Relaxed surfaces of ZnBeC2N4 (I-42d)

Miller indices refer to the conventional cell with roughly a = 4.5 Å, c = 17.7 Å. A slab's termination, or an adsorbate's site, needn't be the most stable one. Unless it was free, the lattice is the bulk crystal's, which may come from another functional.

A (110) slab (8 Be, 16 C, 32 N and 8 Zn atoms), relaxed in r2SCAN:
64
Lattice="6.3475 0 0 -3.1738 8.8282 0 0 0 25.3769" pbc="T T F"
N 0.138 3.634 6.899
C 0.074 2.367 6.994
N 2.998 3.52 6.966
N -0.001 1.191 7.106
C 3.068 2.266 7.171
Be 1.583 4.256 7.325
N 3.146 1.111 7.403
Zn 4.73 4.26 7.403
N 1.599 5.42 8.494
C 1.505 6.641 8.543
Be 3.171 0.02 8.647
N 1.43 7.851 8.624
Zn -0.001 0.046 8.651
N -1.434 7.859 8.67
C -1.503 6.653 8.823
N -1.586 5.44 8.96
N 3.192 0.948 10.159
C 3.275 2.164 10.201
N -0.151 3.391 10.25
N 3.346 3.389 10.238
Zn 1.599 4.391 10.279
Be 4.769 4.386 10.334
C -0.082 2.172 10.39
N -0.005 0.96 10.496
N -1.587 5.341 11.762
C -1.675 6.559 11.82
N -1.748 7.777 11.886
N 1.759 7.781 11.9
Zn 0.005 8.769 11.872
Be 3.18 8.778 11.898
N 1.602 5.345 12.039
C 1.688 6.563 11.976
N 0.015 0.931 13.338
C 0.101 2.149 13.401
N 0.172 3.366 13.477
N 3.013 3.363 13.49
Be 1.593 4.364 13.479
Zn 4.766 4.355 13.505
N 3.174 0.927 13.615
C 3.086 2.145 13.557
N 1.582 5.374 14.881
C 1.505 6.586 14.987
Be 0.008 8.8 15.043
N -1.415 7.803 15.139
N 1.436 7.805 15.127
Zn -3.162 8.805 15.098
N -1.568 5.362 15.218
C -1.486 6.578 15.176
N 3.175 1.026 16.416
C 3.257 2.239 16.554
N 3.327 3.445 16.707
Be -1.59 4.434 16.73
Zn 1.586 4.46 16.726
C -0.082 2.226 16.833
N -0.157 3.437 16.753
N 0.013 1.006 16.883
N -1.614 5.525 17.974
Zn -0.031 8.674 17.974
Be 3.17 8.67 18.052
C -1.692 6.68 18.206
N 1.586 5.605 18.271
C 1.661 6.781 18.382
N -1.762 7.934 18.411
N 1.725 8.048 18.478

A (102) slab (12 Be, 24 C, 48 N and 12 Zn atoms), relaxed in r2SCAN:
96
Lattice="4.4884 0 0 0 19.8073 0 0 0 25.2604" pbc="T T F"
N 3.832 1.652 6.842
N 3.571 16.458 6.866
N 3.792 6.409 7.23
N 3.587 11.307 7.244
C 3.675 2.675 7.448
C 3.383 17.443 7.525
C 3.599 7.514 7.637
C 3.331 12.381 7.696
Zn 4.349 0.148 7.832
Zn 4.204 14.97 7.828
Be 4.347 5.118 7.962
Be 4.199 10.032 7.968
N 3.494 3.75 8.051
N 3.36 8.658 8.06
N 3.039 13.499 8.155
N 3.181 18.489 8.174
N 1.069 5.355 9.095
N 0.945 10.311 9.06
N 1.177 15.228 9.125
N 1.294 0.365 9.183
C 1.06 11.438 9.529
Be 2.139 13.863 9.543
Zn 2.315 3.887 9.637
Zn 2.173 8.845 9.646
C 1.24 16.367 9.569
Be 2.274 18.812 9.562
C 1.006 6.399 9.731
C 1.177 1.427 9.777
N 1.139 12.546 10.024
N 1.273 17.492 10.034
N 1.059 2.498 10.348
N 0.934 7.444 10.351
N 3.172 14.292 10.897
N 3.302 19.239 10.923
N 3.522 4.235 11.233
N 3.4 9.179 11.229
C 3.406 0.498 11.51
Zn 4.394 12.85 11.593
C 3.214 15.324 11.551
Zn 0.041 17.795 11.601
Be 0.041 2.909 11.687
C 3.476 5.366 11.691
Be 4.404 7.855 11.692
C 3.292 10.284 11.737
N 3.519 1.56 12.109
N 3.41 6.504 12.136
N 3.169 11.398 12.227
N 3.276 16.35 12.214
N 1.032 3.323 13.047
N 0.924 8.276 13.034
N 1.166 13.17 13.125
N 1.275 18.114 13.151
C 1.048 9.39 13.523
Be 2.16 11.819 13.568
C 1.231 14.308 13.569
Be 2.285 16.765 13.573
Zn 2.285 1.878 13.66
C 0.97 4.35 13.709
Zn 2.15 6.824 13.667
C 1.161 19.175 13.75
N 1.155 10.495 14.031
N 1.278 15.439 14.027
N 1.057 0.435 14.338
N 0.928 5.382 14.364
N 3.178 12.23 14.909
N 3.303 17.176 14.912
N 3.517 2.182 15.226
N 3.384 7.127 15.237
C 3.25 13.275 15.529
C 3.421 18.247 15.483
Zn 4.417 10.828 15.615
Zn 0.071 15.787 15.624
Be 0.03 0.862 15.698
C 3.484 3.307 15.691
Be 4.383 5.811 15.718
C 3.304 8.236 15.731
N 3.421 4.446 16.136
N 3.538 19.309 16.078
N 3.189 9.362 16.201
N 3.314 14.318 16.165
N 0.937 1.185 17.087
N 0.794 6.174 17.106
N 1.115 11.016 17.201
N 1.25 15.924 17.21
Be 1.954 9.642 17.293
Be 2.103 14.555 17.298
Zn 1.96 4.704 17.433
Zn 2.105 19.525 17.428
C 1.087 7.293 17.565
C 1.355 12.16 17.623
C 1.139 2.23 17.736
C 1.431 16.999 17.813
N 1.343 8.367 18.017
N 1.548 13.264 18.03
N 1.327 3.215 18.395
N 1.588 18.021 18.419

A (101) slab (12 Be, 24 C, 48 N and 12 Zn atoms), relaxed in r2SCAN with the first 36 atoms held:
96
Lattice="8.9768 0 0 -2.2442 9.1089 0 0 0 26.9901" pbc="T T F"
N 1.01 1.907 11.193
N 5.499 1.907 11.193
Be 0 7.45 11.32
Be 4.488 7.45 11.32
N 3.487 3.828 11.672
N 7.975 3.828 11.672
C -0.992 5.035 11.864
C 3.496 5.035 11.864
N -1.002 6.242 12.055
N 3.487 6.242 12.055
Be 0 2.619 12.408
Be 4.488 2.619 12.408
N 1.01 8.163 12.535
N 5.499 8.163 12.535
C 3.366 0.236 12.825
C 7.855 0.236 12.825
N 3.478 1.413 13.134
N 7.967 1.413 13.134
Zn 2.244 6.897 13.495
Zn 6.733 6.897 13.495
N 1.002 3.33 13.63
N 5.49 3.33 13.63
C 0.992 4.482 14.039
C 5.481 4.482 14.039
N 1.002 5.634 14.447
N 5.49 5.634 14.447
Zn 2.244 2.066 14.583
Zn 6.733 2.066 14.583
N -1.01 7.551 14.943
N 3.478 7.551 14.943
C -1.122 8.728 15.252
C 3.366 8.728 15.252
N 1.01 0.801 15.543
N 5.499 0.801 15.543
Be 0 6.344 15.67
Be 4.488 6.344 15.67
N -0.814 4.959 7.205
N 3.503 5.166 7.411
C -0.82 6.142 7.366
C 2.794 6.126 7.373
N 2.109 7.162 7.393
Be 0.697 7.978 7.452
N -0.808 7.379 7.56
N 3.321 0.287 8.191
N 7.966 0.259 8.184
Be -0.265 3.929 8.297
Be 4.18 4.057 8.31
C 3.36 1.474 8.411
C 7.948 1.419 8.458
N 7.883 2.635 8.738
N 3.397 2.664 8.695
Zn 6.858 8.035 8.957
Zn 2.328 8.035 9.201
N 0.954 4.461 9.335
N 5.441 4.484 9.309
C 0.985 5.616 9.745
C 5.481 5.664 9.657
N 5.513 6.824 10.021
Zn 6.702 3.185 10.217
N 1.03 6.757 10.161
Zn 2.189 3.181 10.263
N -0.976 8.662 10.568
N 3.514 8.665 10.582
C 1.135 0.722 10.887
C 5.626 0.734 10.892
N 3.437 2.749 16.029
N 7.97 2.738 16.027
C 7.999 3.935 16.247
C 3.484 3.959 16.232
N 3.522 5.159 16.44
N -0.963 5.144 16.452
Be 4.416 1.524 16.734
Be -0.014 1.524 16.775
N 5.529 7.056 16.805
N 1.036 7.012 16.945
C 5.608 8.226 17.117
C 1.15 8.199 17.201
N 7.942 0.294 17.447
N 3.483 0.283 17.486
Zn 6.813 5.805 17.808
N 5.386 2.217 17.977
Zn 2.369 5.825 18.033
N 0.87 2.101 18.077
C 1.111 3.289 18.402
C 5.406 3.364 18.404
Zn 1.966 0.687 18.731
Zn 6.536 0.847 18.686
N 1.296 4.411 18.749
N 5.472 4.503 18.788
N 3.64 6.529 19.433
Be 5.14 5.914 19.539
N 6.576 6.664 19.605
C -1.611 7.609 19.786
C 3.611 7.738 19.762
N -0.785 8.462 19.942
N 3.611 8.894 20.089
